Relaxed structures: Co9B2Si4

One point defect at a time was put into Co9B2Si4: Si vacancy; Co vacancy (4-fold site); Co vacancy (12-fold site). The perfect cell has 30 atoms. Its lattice was held, and the atoms relaxed.

Co9B2Si4 (I-42m), spin-polarized, relaxed in r2SCAN:
{"group": "I-42m", "cell": {"a": 8.479, "c": 4.15}, "sites": [["B", "4c", 0, 0.5, 0], ["Co", "2a", 0, 0, 0], ["Co", "16j", 0.0774, 0.2947, 0.2437], ["Si", "8i", 0.1554, 0.1554, 0.7068]]}

Co9B2Si4 (I-42m), spin-polarized, relaxed in PBEsol:
{"group": "I-42m", "cell": {"a": 8.425, "c": 4.136}, "sites": [["B", "4c", 0, 0.5, 0], ["Co", "2a", 0, 0, 0], ["Co", "16j", 0.0787, 0.2962, 0.2452], ["Si", "8i", 0.1537, 0.1537, 0.7043]]}

A neutral Si vacancy in Co9B2Si4 (I-42m), 30-atom cell, spin-polarized, relaxed in r2SCAN:
29
Lattice="4.2396 -4.2396 2.0751 4.2396 4.2396 -2.0751 0 0 8.3004" pbc="T T T"
Si 2.908 2.897 -0.907
Co 0.19 0.187 0.296
Si 5.523 2.929 0.829
Co 4.901 -1.724 1.049
Co 2.521 -0.667 0.992
Co 5.997 0.646 1.006
Co 3.53 1.687 1.072
B 4.243 -0.006 2.066
Si 7.179 1.273 2.882
Co 3.558 -1.701 3.078
Co 2.435 0.689 3.109
Co 4.904 1.755 3.071
Co 5.931 -0.696 3.151
B 4.219 0.008 4.121
Co 2.488 -0.679 5.145
Co 4.916 -1.792 5.178
Co 5.984 0.673 5.157
Co 3.588 1.733 5.197
Si 7.166 -1.305 5.337
Si 1.31 1.303 5.377
Co 4.239 -4.236 6.209
B 4.231 -0.013 6.193
Si 1.292 -1.279 7.146
Co 3.57 -1.766 7.205
Co 4.895 1.736 7.243
Co 5.97 -0.657 7.269
Co 2.53 0.647 7.27
B 4.239 -0.014 8.298
Si 2.949 -2.934 9.238

A neutral Si vacancy in Co9B2Si4 (I-42m), 30-atom cell, spin-polarized, relaxed in PBEsol:
29
Lattice="4.2126 -4.2126 2.0679 4.2126 4.2126 -2.0679 0 0 8.2716" pbc="T T T"
Si 2.918 2.913 -0.895
Co 0.202 0.195 0.358
Si 5.474 2.934 0.8
Co 4.887 -1.703 1.039
Co 2.517 -0.664 0.985
Co 5.941 0.668 1.002
Co 3.495 1.715 1.043
B 4.204 0.009 2.054
Si 7.139 1.248 2.864
Co 3.544 -1.698 3.061
Co 5.916 -0.723 3.111
Co 2.48 0.642 3.1
Co 4.866 1.721 3.077
B 4.195 -0.015 4.112
Co 8.417 -0.005 4.133
Co 5.938 0.664 5.138
Co 4.845 -1.726 5.167
Co 2.461 -0.688 5.155
Co 3.563 1.688 5.172
Si 7.082 -1.339 5.291
Si 1.309 1.307 5.323
B 4.205 -0.033 6.187
Si 1.238 -1.234 7.132
Co 3.531 -1.751 7.214
Co 5.914 -0.65 7.238
Co 2.512 0.666 7.243
Co 4.89 1.733 7.201
B 4.206 0.003 8.266
Si 2.982 -2.958 9.207

A neutral Co vacancy (4-fold site) in Co9B2Si4 (I-42m), 30-atom cell, spin-polarized, relaxed in r2SCAN:
{"group": "C2", "cell": {"a": 9.44, "b": 8.479, "c": 8.3, "beta": 116.08}, "sites": [["B", "2a", 0, 0.5012, 0], ["B", "2b", 0, 0.4992, 0.5], ["B", "4c", 0.0038, 0.5001, 0.2548], ["Co", "2b", 0, 0.0004, 0.5], ["Co", "4c", 0.0749, 0.7035, 0.9143], ["Co", "4c", 0.0756, 0.2954, 0.1592], ["Co", "4c", 0.0781, 0.2934, 0.663], ["Co", "4c", 0.0793, 0.7071, 0.4171], ["Co", "4c", 0.204, 0.4243, 0.9743], ["Co", "4c", 0.204, 0.5749, 0.7314], ["Co", "4c", 0.2072, 0.422, 0.4769], ["Co", "4c", 0.2078, 0.5788, 0.2293], ["Si", "4c", 0.153, 0.8468, 0.2015], ["Si", "4c", 0.154, 0.1539, 0.4263], ["Si", "4c", 0.1559, 0.8435, 0.7245], ["Si", "4c", 0.156, 0.156, 0.9538]]}

A neutral Co vacancy (4-fold site) in Co9B2Si4 (I-42m), 30-atom cell, spin-polarized, relaxed in PBEsol:
{"group": "C2", "cell": {"a": 9.385, "b": 8.425, "c": 8.272, "beta": 116.15}, "sites": [["B", "2a", 0, 0.5001, 0], ["B", "2b", 0, 0.4997, 0.5], ["B", "4c", 0.0034, 0.5, 0.2507], ["Co", "2b", 0, 0, 0.5], ["Co", "4c", 0.0761, 0.7033, 0.9144], ["Co", "4c", 0.0785, 0.2957, 0.6643], ["Co", "4c", 0.0788, 0.296, 0.1619], ["Co", "4c", 0.0809, 0.705, 0.4164], ["Co", "4c", 0.2022, 0.5766, 0.7286], ["Co", "4c", 0.2032, 0.4217, 0.975], ["Co", "4c", 0.2049, 0.4209, 0.4769], ["Co", "4c", 0.2062, 0.5809, 0.228], ["Si", "4c", 0.1497, 0.851, 0.1996], ["Si", "4c", 0.1507, 0.15, 0.9505], ["Si", "4c", 0.1529, 0.153, 0.4271], ["Si", "4c", 0.1534, 0.8459, 0.7249]]}

A neutral Co vacancy (12-fold site) in Co9B2Si4 (I-42m), 30-atom cell, spin-polarized, relaxed in r2SCAN:
29
Lattice="4.2396 -4.2396 2.0751 4.2396 4.2396 -2.0751 0 0 8.3004" pbc="T T T"
Si 2.92 2.918 -0.878
Co 0.028 0.007 0.02
B 4.243 0.008 0.017
Co 5.999 0.667 1.004
Co 4.896 -1.74 1.063
Co 2.515 -0.64 1.051
Co 3.604 1.734 1.075
Si 1.345 1.291 1.311
B 4.245 -0.001 2.07
Si 1.382 -1.213 2.976
Co 3.605 -1.725 3.096
Co 5.993 -0.673 3.148
Co 4.881 1.72 3.07
Si 2.841 2.756 3.222
B 4.204 0.019 4.119
Co 8.437 -0.036 4.206
Si 2.927 -2.922 5.022
Co 2.476 -0.618 5.094
Co 4.85 -1.712 5.208
Co 5.982 0.664 5.158
Co 3.59 1.731 5.213
Si 1.316 1.314 5.362
B 4.226 0.017 6.208
Si 1.301 -1.299 7.041
Co 3.569 -1.736 7.231
Co 4.914 1.752 7.247
Co 5.976 -0.67 7.26
Co 2.517 0.65 7.289
Si 2.936 -2.931 9.169

A neutral Co vacancy (12-fold site) in Co9B2Si4 (I-42m), 30-atom cell, spin-polarized, relaxed in PBEsol:
29
Lattice="4.2126 -4.2126 2.0679 4.2126 4.2126 -2.0679 0 0 8.2716" pbc="T T T"
Si 2.924 2.922 -0.86
Co 0.041 0.011 0.023
B 4.22 0.011 0.022
Co 2.501 -0.648 1.05
Co 5.944 0.686 1.014
Co 4.878 -1.714 1.052
Co 3.565 1.729 1.061
Si 1.332 1.252 1.351
B 4.203 0.007 2.072
Si 1.351 -1.188 2.952
Co 3.575 -1.706 3.082
Co 5.934 -0.687 3.126
Co 4.873 1.683 3.078
Si 2.838 2.727 3.218
B 4.171 0.025 4.098
Co 8.365 -0.042 4.192
Si 2.915 -2.915 5
Co 2.459 -0.611 5.075
Co 5.927 0.659 5.141
Co 4.831 -1.702 5.181
Co 3.562 1.717 5.187
B 4.201 0.026 6.187
Si 1.289 -1.281 7.008
Co 3.547 -1.711 7.202
Co 5.925 -0.669 7.237
Co 4.908 1.731 7.225
Co 2.52 0.661 7.254
Si 5.501 -2.913 7.42
Si 2.945 -2.938 9.101
